Relaxed structures from a DFT study of these cases:
- a 2-atom Pd cluster on bare θ-TaN(0001), ending in Ta
- a single Pd adatom on bare θ-TaN(0001), ending in Ta
- a 3-atom Pd cluster on bare θ-TaN(0001), ending in Ta
- a 4-atom Pd cluster on bare θ-TaN(0001), ending in Ta
- a 5-atom Pd cluster on bare θ-TaN(0001), ending in Ta
- a 6-atom Pd cluster on bare θ-TaN(0001), ending in Ta

They can include metastable forms and reference structures, such as a clean host or a free molecule. Learned potentials proposed many of the starting structures, and made any amorphous part.

A slab (N36Pd4Ta48), relaxed in PBEsol with the first 36 atoms held:
88
Lattice="10.1499 0 0 -5.0749 8.79 0 0 0 27.1" pbc="T T F"
Ta 0 0 2
Ta 5.075 0 2
Ta 2.537 1.465 2
Ta 7.612 1.465 2
Ta 0 2.93 2
Ta 5.075 2.93 2
Ta -2.538 4.395 2
Ta 2.537 4.395 2
Ta 0 5.86 2
Ta 5.075 5.86 2
Ta -2.538 7.325 2
Ta 2.537 7.325 2
N 3.383 0 3.44
N 8.458 0 3.44
N 0.846 1.465 3.44
N 5.921 1.465 3.44
N -1.692 2.93 3.44
N 3.383 2.93 3.44
N 0.846 4.395 3.44
N 5.921 4.395 3.44
N -1.692 5.86 3.44
N 3.383 5.86 3.44
N -4.229 7.325 3.44
N 0.846 7.325 3.44
Ta 0 0 4.88
Ta 5.075 0 4.88
Ta 2.537 1.465 4.88
Ta 7.612 1.465 4.88
Ta 0 2.93 4.88
Ta 5.075 2.93 4.88
Ta -2.538 4.395 4.88
Ta 2.537 4.395 4.88
Ta 0 5.86 4.88
Ta 5.075 5.86 4.88
Ta -2.538 7.325 4.88
Ta 2.537 7.325 4.88
N 3.383 0.002 6.316
N 0.847 1.466 6.319
N 5.922 1.465 6.319
N 3.383 2.932 6.317
N 8.458 2.929 6.316
N 0.846 4.396 6.32
N 5.922 4.394 6.316
N -1.693 5.86 6.315
N 3.381 5.86 6.315
N -4.228 7.326 6.316
N 0.846 7.325 6.32
N 3.383 8.789 6.317
Ta 5.076 5.86 7.748
Ta 0.002 0 7.755
Ta 5.076 0 7.757
Ta 2.538 1.469 7.758
Ta 7.613 1.461 7.758
Ta 0.001 2.93 7.757
Ta 5.077 2.93 7.755
Ta 2.535 4.397 7.759
Ta 7.612 4.393 7.754
Ta -0.003 5.86 7.757
Ta -2.538 7.328 7.754
Ta 2.535 7.323 7.759
N 3.376 0.004 9.158
N 0.85 1.46 9.181
N 5.925 1.471 9.18
N 3.391 2.944 9.16
N 8.451 2.926 9.158
N 0.835 4.397 9.176
N 5.924 4.401 9.157
N -1.717 5.86 9.165
N 3.393 5.86 9.158
N -4.226 7.319 9.157
N 0.835 7.324 9.176
N 3.391 8.776 9.16
Ta 2.575 1.478 10.632
Ta 7.65 1.452 10.632
Ta -0.035 2.935 10.626
Ta 5.074 2.95 10.628
Ta 2.576 4.411 10.643
Ta 7.595 4.388 10.618
Ta -0.054 5.861 10.625
Ta 5.08 5.86 10.6
Ta -2.555 7.332 10.619
Ta 2.576 7.309 10.642
Ta -0.034 8.786 10.626
Ta 5.074 8.771 10.628
Pd 5.985 1.401 12.582
Pd 0.909 1.531 12.582
Pd 0.899 4.436 12.613
Pd 0.899 7.288 12.613

A slab (N36Pd4Ta48), relaxed in PBEsol with the first 36 atoms held:
88
Lattice="10.1499 0 0 -5.0749 8.79 0 0 0 27.1" pbc="T T F"
Ta 0 0 2
Ta 5.075 0 2
Ta 2.537 1.465 2
Ta 7.612 1.465 2
Ta 0 2.93 2
Ta 5.075 2.93 2
Ta -2.538 4.395 2
Ta 2.537 4.395 2
Ta 0 5.86 2
Ta 5.075 5.86 2
Ta -2.538 7.325 2
Ta 2.537 7.325 2
N 3.383 0 3.44
N 8.458 0 3.44
N 0.846 1.465 3.44
N 5.921 1.465 3.44
N -1.692 2.93 3.44
N 3.383 2.93 3.44
N 0.846 4.395 3.44
N 5.921 4.395 3.44
N -1.692 5.86 3.44
N 3.383 5.86 3.44
N -4.229 7.325 3.44
N 0.846 7.325 3.44
Ta 0 0 4.88
Ta 5.075 0 4.88
Ta 2.537 1.465 4.88
Ta 7.612 1.465 4.88
Ta 0 2.93 4.88
Ta 5.075 2.93 4.88
Ta -2.538 4.395 4.88
Ta 2.537 4.395 4.88
Ta 0 5.86 4.88
Ta 5.075 5.86 4.88
Ta -2.538 7.325 4.88
Ta 2.537 7.325 4.88
N 8.459 0 6.315
N 0.846 1.464 6.316
N 5.919 1.466 6.315
N -1.691 2.931 6.316
N 3.383 2.93 6.319
N 0.847 4.397 6.315
N 5.92 4.394 6.319
N -1.691 5.861 6.317
N 3.383 5.86 6.32
N 0.846 7.326 6.316
N 5.921 7.324 6.316
N -1.693 8.789 6.319
Ta 5.073 0.001 7.756
Ta 2.536 1.462 7.756
Ta 7.613 1.467 7.75
Ta 0.002 2.931 7.751
Ta 5.073 2.931 7.761
Ta -2.536 4.395 7.754
Ta 2.538 4.396 7.759
Ta 0.001 5.863 7.757
Ta 5.073 5.856 7.76
Ta -2.538 7.324 7.758
Ta 2.537 7.327 7.755
Ta -5.075 8.788 7.754
N 8.461 0.014 9.161
N 0.829 1.46 9.158
N 5.933 1.464 9.154
N -1.678 2.928 9.153
N 3.37 2.924 9.178
N 0.835 4.402 9.162
N 5.934 4.388 9.183
N -1.68 5.858 9.16
N 3.375 5.872 9.176
N 0.847 7.335 9.158
N 5.918 7.324 9.159
N -1.699 8.776 9.179
Ta 5.099 0.005 10.631
Ta 2.494 1.458 10.623
Ta 7.622 1.474 10.611
Ta -0.006 2.933 10.609
Ta 5.107 2.89 10.638
Ta -2.494 4.396 10.621
Ta 2.485 4.394 10.632
Ta 0.008 5.873 10.632
Ta 5.096 5.892 10.635
Ta -2.549 7.292 10.636
Ta 2.53 7.357 10.624
Ta 5.059 8.783 10.62
Pd 3.426 0.043 12.583
Pd 3.409 2.926 12.631
Pd 5.92 4.395 12.598
Pd 3.394 5.812 12.596

A slab (N36Pd4Ta48), relaxed in PBEsol with the first 36 atoms held:
88
Lattice="10.1499 0 0 -5.0749 8.79 0 0 0 27.1" pbc="T T F"
Ta 0 0 2
Ta 5.075 0 2
Ta 2.537 1.465 2
Ta 7.612 1.465 2
Ta 0 2.93 2
Ta 5.075 2.93 2
Ta -2.538 4.395 2
Ta 2.537 4.395 2
Ta 0 5.86 2
Ta 5.075 5.86 2
Ta -2.538 7.325 2
Ta 2.537 7.325 2
N 3.383 0 3.44
N 8.458 0 3.44
N 0.846 1.465 3.44
N 5.921 1.465 3.44
N -1.692 2.93 3.44
N 3.383 2.93 3.44
N 0.846 4.395 3.44
N 5.921 4.395 3.44
N -1.692 5.86 3.44
N 3.383 5.86 3.44
N -4.229 7.325 3.44
N 0.846 7.325 3.44
Ta 0 0 4.88
Ta 5.075 0 4.88
Ta 2.537 1.465 4.88
Ta 7.612 1.465 4.88
Ta 0 2.93 4.88
Ta 5.075 2.93 4.88
Ta -2.538 4.395 4.88
Ta 2.537 4.395 4.88
Ta 0 5.86 4.88
Ta 5.075 5.86 4.88
Ta -2.538 7.325 4.88
Ta 2.537 7.325 4.88
N 3.385 0 6.315
N 8.459 0 6.319
N 0.847 1.465 6.316
N 5.92 1.466 6.319
N 3.382 2.931 6.316
N 8.457 2.929 6.315
N 0.845 4.394 6.316
N 5.92 4.396 6.316
N -1.693 5.859 6.316
N 3.382 5.862 6.315
N -4.228 7.325 6.316
N 0.845 7.324 6.319
Ta 0.005 0 7.756
Ta 5.078 0 7.759
Ta 2.54 1.465 7.755
Ta 7.611 1.462 7.759
Ta -0.001 2.928 7.755
Ta 5.072 2.934 7.756
Ta 2.536 4.397 7.755
Ta 7.611 4.393 7.755
Ta -0.003 5.856 7.756
Ta 5.074 5.862 7.755
Ta -2.535 7.325 7.755
Ta 2.536 7.328 7.759
N 3.383 0 9.157
N 8.473 0 9.175
N 0.861 1.468 9.159
N 5.913 1.478 9.175
N -1.692 2.93 9.157
N 3.373 2.942 9.159
N 0.841 4.38 9.158
N 5.916 4.41 9.159
N -1.702 5.849 9.159
N 3.383 5.86 9.157
N -4.214 7.322 9.159
N 0.838 7.312 9.175
Ta 0.048 0 10.623
Ta 5.042 0 10.634
Ta 2.555 1.476 10.617
Ta 7.629 1.494 10.634
Ta 0 2.91 10.617
Ta 5.051 2.972 10.623
Ta 2.519 4.405 10.617
Ta 7.594 4.386 10.617
Ta -0.024 5.819 10.622
Ta 5.075 5.881 10.617
Ta -2.52 7.314 10.617
Ta 2.554 7.297 10.634
Pd 8.396 0.002 12.613
Pd 5.953 1.412 12.613
Pd 0.877 7.38 12.613
Pd 6.765 0 14.67

A slab (N36Pd4Ta48, net moment 4 μB), relaxed in r2SCAN+rVV10 with the first 36 atoms held:
88
Lattice="10.1499 0 0 -5.0749 8.79 0 0 0 27.1" pbc="T T F"
Ta 0 0 2
Ta 5.075 0 2
Ta 2.537 1.465 2
Ta 7.612 1.465 2
Ta 0 2.93 2
Ta 5.075 2.93 2
Ta -2.538 4.395 2
Ta 2.537 4.395 2
Ta 0 5.86 2
Ta 5.075 5.86 2
Ta -2.538 7.325 2
Ta 2.537 7.325 2
N 3.383 0 3.44
N 8.458 0 3.44
N 0.846 1.465 3.44
N 5.921 1.465 3.44
N -1.692 2.93 3.44
N 3.383 2.93 3.44
N 0.846 4.395 3.44
N 5.921 4.395 3.44
N -1.692 5.86 3.44
N 3.383 5.86 3.44
N -4.229 7.325 3.44
N 0.846 7.325 3.44
Ta 0 0 4.88
Ta 5.075 0 4.88
Ta 2.537 1.465 4.88
Ta 7.612 1.465 4.88
Ta 0 2.93 4.88
Ta 5.075 2.93 4.88
Ta -2.538 4.395 4.88
Ta 2.537 4.395 4.88
Ta 0 5.86 4.88
Ta 5.075 5.86 4.88
Ta -2.538 7.325 4.88
Ta 2.537 7.325 4.88
N 3.383 0.002 6.321
N 0.847 1.466 6.325
N 5.921 1.464 6.325
N 3.383 2.932 6.322
N 8.458 2.928 6.321
N 0.845 4.395 6.326
N 5.922 4.394 6.321
N -1.693 5.86 6.321
N 3.381 5.86 6.32
N -4.228 7.326 6.321
N 0.845 7.325 6.326
N 3.383 8.788 6.322
Ta 0.002 0 7.767
Ta 5.076 0 7.77
Ta 2.538 1.469 7.769
Ta 7.613 1.46 7.769
Ta 0.001 2.93 7.77
Ta 5.077 2.93 7.766
Ta 2.535 4.397 7.771
Ta 7.612 4.392 7.764
Ta -0.003 5.86 7.77
Ta 5.075 5.86 7.758
Ta -2.538 7.328 7.764
Ta 2.535 7.323 7.771
N 3.376 0.005 9.174
N 0.849 1.46 9.199
N 5.924 1.47 9.199
N 3.391 2.944 9.176
N 8.451 2.925 9.174
N 0.834 4.397 9.196
N 5.924 4.4 9.173
N -1.716 5.86 9.18
N 3.393 5.86 9.174
N -4.226 7.32 9.173
N 0.834 7.323 9.196
N 3.391 8.776 9.176
Ta 7.595 4.387 10.644
Ta 5.081 5.86 10.623
Ta -2.555 7.333 10.644
Ta 2.577 1.479 10.658
Ta 7.652 1.451 10.658
Ta -0.038 2.934 10.656
Ta 5.074 2.949 10.654
Ta 2.577 4.412 10.67
Ta -0.058 5.86 10.654
Ta 2.577 7.308 10.67
Ta -0.038 8.786 10.656
Ta 5.074 8.771 10.654
Pd 5.993 1.406 12.625
Pd 0.918 1.525 12.624
Pd 0.909 4.434 12.656
Pd 0.909 7.287 12.656

A slab (N36Pd4Ta48), relaxed in RPBE with the first 36 atoms held:
88
Lattice="10.1499 0 0 -5.0749 8.79 0 0 0 27.1" pbc="T T F"
Ta 0 0 2
Ta 5.075 0 2
Ta 2.537 1.465 2
Ta 7.612 1.465 2
Ta 0 2.93 2
Ta 5.075 2.93 2
Ta -2.538 4.395 2
Ta 2.537 4.395 2
Ta 0 5.86 2
Ta 5.075 5.86 2
Ta -2.538 7.325 2
Ta 2.537 7.325 2
N 3.383 0 3.44
N 8.458 0 3.44
N 0.846 1.465 3.44
N 5.921 1.465 3.44
N -1.692 2.93 3.44
N 3.383 2.93 3.44
N 0.846 4.395 3.44
N 5.921 4.395 3.44
N -1.692 5.86 3.44
N 3.383 5.86 3.44
N -4.229 7.325 3.44
N 0.846 7.325 3.44
Ta 0 0 4.88
Ta 5.075 0 4.88
Ta 2.537 1.465 4.88
Ta 7.612 1.465 4.88
Ta 0 2.93 4.88
Ta 5.075 2.93 4.88
Ta -2.538 4.395 4.88
Ta 2.537 4.395 4.88
Ta 0 5.86 4.88
Ta 5.075 5.86 4.88
Ta -2.538 7.325 4.88
Ta 2.537 7.325 4.88
N 3.384 0.001 6.345
N 0.847 1.466 6.348
N 5.922 1.464 6.348
N -1.691 2.929 6.345
N 3.382 2.931 6.345
N 0.845 4.395 6.349
N 5.922 4.394 6.344
N -1.692 5.86 6.344
N 3.381 5.86 6.343
N -4.228 7.326 6.344
N 0.845 7.325 6.349
N 3.382 8.789 6.345
Ta 0.001 0 7.809
Ta 5.076 0 7.815
Ta 2.538 1.468 7.813
Ta 7.613 1.462 7.814
Ta 0.001 2.93 7.815
Ta 5.076 2.93 7.809
Ta -2.537 4.393 7.808
Ta 2.535 4.396 7.815
Ta -0.002 5.86 7.815
Ta 5.075 5.86 7.801
Ta -2.537 7.327 7.808
Ta 2.535 7.324 7.814
N 3.377 0.004 9.245
N 3.389 2.943 9.243
N 8.452 2.926 9.245
N 5.924 4.401 9.238
N -1.713 5.86 9.25
N 3.391 5.86 9.242
N -4.226 7.319 9.238
N 3.389 8.777 9.243
N 0.849 1.46 9.266
N 5.924 1.47 9.266
N 0.836 4.396 9.265
N 0.836 7.324 9.265
Ta 5.042 0.002 10.749
Ta 2.571 1.475 10.746
Ta 7.646 1.455 10.746
Ta -0.033 2.928 10.749
Ta 5.07 2.955 10.734
Ta 7.595 4.39 10.727
Ta -0.05 5.86 10.746
Ta 5.08 5.86 10.706
Ta -2.555 7.33 10.727
Ta 5.07 8.765 10.734
Ta 2.572 4.409 10.755
Ta 2.572 7.311 10.755
Pd 0.911 1.47 12.773
Pd 5.986 1.459 12.773
Pd 0.907 4.419 12.807
Pd 0.907 7.301 12.807

A slab (N36Pd4Ta48, net moment 4 μB), relaxed in r2SCAN+rVV10 with the first 36 atoms held:
88
Lattice="10.1499 0 0 -5.0749 8.79 0 0 0 27.1" pbc="T T F"
Ta 0 0 2
Ta 5.075 0 2
Ta 2.537 1.465 2
Ta 7.612 1.465 2
Ta 0 2.93 2
Ta 5.075 2.93 2
Ta -2.538 4.395 2
Ta 2.537 4.395 2
Ta 0 5.86 2
Ta 5.075 5.86 2
Ta -2.538 7.325 2
Ta 2.537 7.325 2
N 3.383 0 3.44
N 8.458 0 3.44
N 0.846 1.465 3.44
N 5.921 1.465 3.44
N -1.692 2.93 3.44
N 3.383 2.93 3.44
N 0.846 4.395 3.44
N 5.921 4.395 3.44
N -1.692 5.86 3.44
N 3.383 5.86 3.44
N -4.229 7.325 3.44
N 0.846 7.325 3.44
Ta 0 0 4.88
Ta 5.075 0 4.88
Ta 2.537 1.465 4.88
Ta 7.612 1.465 4.88
Ta 0 2.93 4.88
Ta 5.075 2.93 4.88
Ta -2.538 4.395 4.88
Ta 2.537 4.395 4.88
Ta 0 5.86 4.88
Ta 5.075 5.86 4.88
Ta -2.538 7.325 4.88
Ta 2.537 7.325 4.88
N 3.385 0 6.321
N 8.459 0 6.325
N 0.847 1.465 6.322
N 5.92 1.466 6.325
N 3.382 2.931 6.322
N 8.457 2.928 6.321
N 0.845 4.394 6.322
N 5.92 4.396 6.322
N -1.693 5.859 6.322
N 3.382 5.862 6.321
N -4.228 7.325 6.322
N 0.845 7.324 6.325
Ta 0.004 0 7.768
Ta 5.079 0 7.772
Ta 2.54 1.465 7.766
Ta 7.61 1.462 7.772
Ta -0.001 2.927 7.766
Ta 5.073 2.934 7.768
Ta 2.535 4.397 7.766
Ta 7.61 4.393 7.766
Ta -0.002 5.856 7.768
Ta 5.074 5.863 7.766
Ta -2.534 7.325 7.766
Ta 2.535 7.328 7.772
N 3.384 0 9.173
N 8.473 0 9.194
N 0.861 1.468 9.173
N 5.913 1.478 9.194
N -1.692 2.929 9.173
N 3.373 2.942 9.173
N 0.84 4.38 9.174
N 5.915 4.41 9.173
N -1.702 5.848 9.174
N 3.383 5.861 9.173
N -4.214 7.322 9.173
N 0.838 7.312 9.194
Ta 0.054 0 10.649
Ta 2.557 1.477 10.646
Ta 0 2.907 10.646
Ta 5.048 2.977 10.649
Ta 2.517 4.406 10.646
Ta 7.592 4.383 10.646
Ta -0.027 5.813 10.649
Ta 5.075 5.883 10.646
Ta -2.518 7.313 10.646
Ta 5.037 0 10.665
Ta 7.631 1.497 10.665
Ta 2.556 7.293 10.665
Pd 8.403 0.001 12.65
Pd 5.949 1.418 12.649
Pd 0.873 7.373 12.649
Pd 6.766 0 14.717

A slab (N36Pd4Ta48), relaxed in RPBE with the first 36 atoms held:
88
Lattice="10.1499 0 0 -5.0749 8.79 0 0 0 27.1" pbc="T T F"
Ta 0 0 2
Ta 5.075 0 2
Ta 2.537 1.465 2
Ta 7.612 1.465 2
Ta 0 2.93 2
Ta 5.075 2.93 2
Ta -2.538 4.395 2
Ta 2.537 4.395 2
Ta 0 5.86 2
Ta 5.075 5.86 2
Ta -2.538 7.325 2
Ta 2.537 7.325 2
N 3.383 0 3.44
N 8.458 0 3.44
N 0.846 1.465 3.44
N 5.921 1.465 3.44
N -1.692 2.93 3.44
N 3.383 2.93 3.44
N 0.846 4.395 3.44
N 5.921 4.395 3.44
N -1.692 5.86 3.44
N 3.383 5.86 3.44
N -4.229 7.325 3.44
N 0.846 7.325 3.44
Ta 0 0 4.88
Ta 5.075 0 4.88
Ta 2.537 1.465 4.88
Ta 7.612 1.465 4.88
Ta 0 2.93 4.88
Ta 5.075 2.93 4.88
Ta -2.538 4.395 4.88
Ta 2.537 4.395 4.88
Ta 0 5.86 4.88
Ta 5.075 5.86 4.88
Ta -2.538 7.325 4.88
Ta 2.537 7.325 4.88
N 3.385 0 6.344
N 8.458 0 6.348
N 0.847 1.465 6.344
N 5.92 1.465 6.348
N 3.382 2.931 6.344
N 8.457 2.928 6.344
N 0.845 4.394 6.344
N 5.92 4.396 6.344
N -1.693 5.859 6.344
N 3.382 5.862 6.344
N -4.228 7.325 6.344
N 0.846 7.325 6.348
Ta 0.003 0 7.811
Ta 5.078 0 7.818
Ta 2.54 1.465 7.809
Ta 7.61 1.462 7.818
Ta -0.002 2.927 7.809
Ta 5.073 2.933 7.811
Ta 2.536 4.397 7.809
Ta 7.611 4.393 7.809
Ta -0.002 5.857 7.811
Ta 5.073 5.863 7.809
Ta -2.535 7.325 7.809
Ta 2.535 7.328 7.818
N 3.385 0 9.243
N 0.86 1.467 9.241
N 3.374 2.942 9.241
N 8.457 2.928 9.243
N 0.84 4.381 9.241
N 5.915 4.409 9.241
N -1.701 5.849 9.241
N 3.382 5.862 9.243
N -4.215 7.323 9.241
N 8.471 0 9.263
N 5.914 1.477 9.263
N 0.839 7.313 9.263
Ta 0.051 0 10.73
Ta 2.554 1.476 10.728
Ta 0 2.91 10.728
Ta 5.049 2.975 10.73
Ta 2.519 4.404 10.728
Ta 7.594 4.386 10.728
Ta -0.026 5.815 10.73
Ta 5.075 5.88 10.728
Ta -2.521 7.314 10.728
Ta 5.045 0 10.757
Ta 7.627 1.491 10.757
Ta 2.552 7.299 10.757
Pd 8.431 0.001 12.803
Pd 5.935 1.442 12.802
Pd 0.86 7.349 12.802
Pd 6.768 0.001 14.939

A slab (N36Pd5Ta48), relaxed in PBEsol with the first 36 atoms held:
89
Lattice="10.1499 0 0 -5.0749 8.79 0 0 0 27.1" pbc="T T F"
Ta 0 0 2
Ta 5.075 0 2
Ta 2.537 1.465 2
Ta 7.612 1.465 2
Ta 0 2.93 2
Ta 5.075 2.93 2
Ta -2.538 4.395 2
Ta 2.537 4.395 2
Ta 0 5.86 2
Ta 5.075 5.86 2
Ta -2.538 7.325 2
Ta 2.537 7.325 2
N 3.383 0 3.44
N 8.458 0 3.44
N 0.846 1.465 3.44
N 5.921 1.465 3.44
N -1.692 2.93 3.44
N 3.383 2.93 3.44
N 0.846 4.395 3.44
N 5.921 4.395 3.44
N -1.692 5.86 3.44
N 3.383 5.86 3.44
N -4.229 7.325 3.44
N 0.846 7.325 3.44
Ta 0 0 4.88
Ta 5.075 0 4.88
Ta 2.537 1.465 4.88
Ta 7.612 1.465 4.88
Ta 0 2.93 4.88
Ta 5.075 2.93 4.88
Ta -2.538 4.395 4.88
Ta 2.537 4.395 4.88
Ta 0 5.86 4.88
Ta 5.075 5.86 4.88
Ta -2.538 7.325 4.88
Ta 2.537 7.325 4.88
N 3.383 -0.001 6.318
N 8.459 0.001 6.314
N 0.845 1.466 6.319
N 5.921 1.465 6.315
N -1.692 2.932 6.316
N 3.384 2.929 6.316
N 0.846 4.395 6.315
N 5.92 4.394 6.319
N -1.692 5.861 6.318
N 3.384 5.859 6.314
N -4.23 7.325 6.318
N 0.846 7.325 6.316
Ta 2.539 7.325 7.749
Ta 0 0.002 7.756
Ta 2.535 1.463 7.758
Ta 7.614 1.467 7.753
Ta -0.001 2.933 7.757
Ta 5.074 2.927 7.757
Ta 2.539 4.394 7.753
Ta 7.61 4.397 7.758
Ta 0.001 5.862 7.755
Ta 5.075 5.858 7.756
Ta -2.539 7.325 7.76
Ta 0.001 8.788 7.755
N 3.393 0.002 9.178
N 8.448 0.006 9.156
N 0.834 1.482 9.177
N 5.931 1.455 9.159
N -1.692 2.932 9.155
N 3.382 2.929 9.155
N 0.856 4.405 9.158
N 5.91 4.379 9.178
N -1.681 5.859 9.178
N 3.373 5.855 9.156
N 0.863 7.325 9.153
N 5.904 7.325 9.173
Ta 5.117 0.001 10.627
Ta 10.101 0.008 10.628
Ta 2.551 1.502 10.634
Ta 7.612 1.467 10.621
Ta 5.065 2.889 10.636
Ta -0.01 2.97 10.635
Ta 2.537 4.394 10.621
Ta 7.626 4.36 10.634
Ta 0.041 5.859 10.627
Ta 5.026 5.852 10.628
Ta -2.529 7.327 10.626
Ta 2.538 7.325 10.609
Pd 0.862 1.416 12.598
Pd 5.937 4.447 12.598
Pd -1.681 5.87 12.615
Pd -4.215 7.328 12.649
Pd -1.68 8.788 12.615

A slab (N36Pd5Ta48), relaxed in PBEsol with the first 36 atoms held:
89
Lattice="10.1499 0 0 -5.0749 8.79 0 0 0 27.1" pbc="T T F"
Ta 0 0 2
Ta 5.075 0 2
Ta 2.537 1.465 2
Ta 7.612 1.465 2
Ta 0 2.93 2
Ta 5.075 2.93 2
Ta -2.538 4.395 2
Ta 2.537 4.395 2
Ta 0 5.86 2
Ta 5.075 5.86 2
Ta -2.538 7.325 2
Ta 2.537 7.325 2
N 3.383 0 3.44
N 8.458 0 3.44
N 0.846 1.465 3.44
N 5.921 1.465 3.44
N -1.692 2.93 3.44
N 3.383 2.93 3.44
N 0.846 4.395 3.44
N 5.921 4.395 3.44
N -1.692 5.86 3.44
N 3.383 5.86 3.44
N -4.229 7.325 3.44
N 0.846 7.325 3.44
Ta 0 0 4.88
Ta 5.075 0 4.88
Ta 2.537 1.465 4.88
Ta 7.612 1.465 4.88
Ta 0 2.93 4.88
Ta 5.075 2.93 4.88
Ta -2.538 4.395 4.88
Ta 2.537 4.395 4.88
Ta 0 5.86 4.88
Ta 5.075 5.86 4.88
Ta -2.538 7.325 4.88
Ta 2.537 7.325 4.88
N 3.385 0 6.316
N 8.458 0 6.319
N 0.846 1.466 6.316
N 5.92 1.464 6.319
N -1.692 2.931 6.316
N 3.383 2.929 6.319
N 0.845 4.395 6.317
N 5.92 4.396 6.316
N -1.693 5.859 6.319
N 3.383 5.861 6.316
N 0.846 7.326 6.316
N 5.919 7.324 6.319
Ta 0 0.001 7.755
Ta 5.077 -0.001 7.759
Ta 2.539 1.464 7.755
Ta 7.613 1.465 7.755
Ta 0 2.931 7.755
Ta 5.074 2.928 7.754
Ta -2.539 4.397 7.755
Ta 2.537 4.394 7.753
Ta -0.001 5.86 7.753
Ta 5.073 5.861 7.759
Ta -2.538 7.323 7.754
Ta 2.538 7.327 7.758
N 8.463 0.009 9.172
N 0.85 1.479 9.16
N 5.925 1.465 9.178
N -1.682 2.941 9.16
N 3.377 2.93 9.175
N 0.846 4.395 9.159
N 5.915 4.398 9.157
N -1.689 5.855 9.175
N 3.376 5.861 9.16
N -4.231 7.329 9.178
N 0.85 7.32 9.16
N -1.686 8.787 9.157
Ta 0.016 0.04 10.623
Ta 2.527 1.444 10.626
Ta 7.639 1.499 10.623
Ta 0.008 2.944 10.631
Ta 5.096 2.949 10.623
Ta 2.527 4.412 10.623
Ta 7.599 4.376 10.626
Ta 5.037 5.835 10.644
Ta 0.019 5.859 10.623
Ta 2.52 7.295 10.64
Ta -2.532 7.353 10.623
Ta -0.003 8.745 10.644
Pd 5.941 1.391 12.612
Pd 3.421 2.856 12.579
Pd -1.775 5.856 12.579
Pd 5.847 7.306 12.612
Pd 3.355 8.742 12.61

A slab (N36Pd5Ta48), relaxed in PBEsol with the first 36 atoms held:
89
Lattice="10.1499 0 0 -5.0749 8.79 0 0 0 27.1" pbc="T T F"
Ta 0 0 2
Ta 5.075 0 2
Ta 2.537 1.465 2
Ta 7.612 1.465 2
Ta 0 2.93 2
Ta 5.075 2.93 2
Ta -2.538 4.395 2
Ta 2.537 4.395 2
Ta 0 5.86 2
Ta 5.075 5.86 2
Ta -2.538 7.325 2
Ta 2.537 7.325 2
N 3.383 0 3.44
N 8.458 0 3.44
N 0.846 1.465 3.44
N 5.921 1.465 3.44
N -1.692 2.93 3.44
N 3.383 2.93 3.44
N 0.846 4.395 3.44
N 5.921 4.395 3.44
N -1.692 5.86 3.44
N 3.383 5.86 3.44
N -4.229 7.325 3.44
N 0.846 7.325 3.44
Ta 0 0 4.88
Ta 5.075 0 4.88
Ta 2.537 1.465 4.88
Ta 7.612 1.465 4.88
Ta 0 2.93 4.88
Ta 5.075 2.93 4.88
Ta -2.538 4.395 4.88
Ta 2.537 4.395 4.88
Ta 0 5.86 4.88
Ta 5.075 5.86 4.88
Ta -2.538 7.325 4.88
Ta 2.537 7.325 4.88
N 8.457 0.001 6.319
N 0.847 1.464 6.316
N 5.921 1.465 6.317
N -1.692 2.929 6.317
N 3.384 2.93 6.314
N 0.847 4.394 6.313
N 5.919 4.398 6.317
N -1.692 5.859 6.314
N 3.383 5.862 6.317
N 0.846 7.323 6.315
N 5.919 7.326 6.317
N -1.692 8.789 6.313
Ta -0.001 0.003 7.761
Ta 2.54 1.463 7.753
Ta 7.611 1.467 7.762
Ta 0.003 2.927 7.753
Ta 5.077 2.933 7.755
Ta 2.54 4.395 7.752
Ta 7.609 4.395 7.755
Ta 0 5.857 7.753
Ta 5.072 5.865 7.762
Ta -2.539 7.323 7.752
Ta 2.535 7.327 7.761
Ta 0.001 8.785 7.753
N 3.381 2.929 9.149
N -1.69 5.862 9.15
N 8.456 0.004 9.19
N 0.866 1.462 9.158
N 5.908 1.459 9.171
N -1.68 2.938 9.171
N 0.86 4.39 9.152
N 5.909 4.415 9.181
N 3.373 5.865 9.161
N -4.229 7.336 9.161
N 0.838 7.306 9.158
N -1.695 8.775 9.152
Ta 0.031 0.006 10.638
Ta 2.574 1.445 10.621
Ta 7.603 1.481 10.637
Ta 0.055 2.936 10.614
Ta 5.03 2.938 10.62
Ta -2.522 4.438 10.62
Ta 2.544 4.394 10.614
Ta -0.001 5.819 10.621
Ta 5.041 5.917 10.649
Ta -2.541 7.32 10.614
Ta 2.517 7.301 10.638
Ta -0.033 8.745 10.614
Pd 8.438 0.037 12.608
Pd 5.817 1.434 12.596
Pd -1.613 3.004 12.596
Pd 5.966 4.316 12.605
Pd 7.519 1.628 14.509
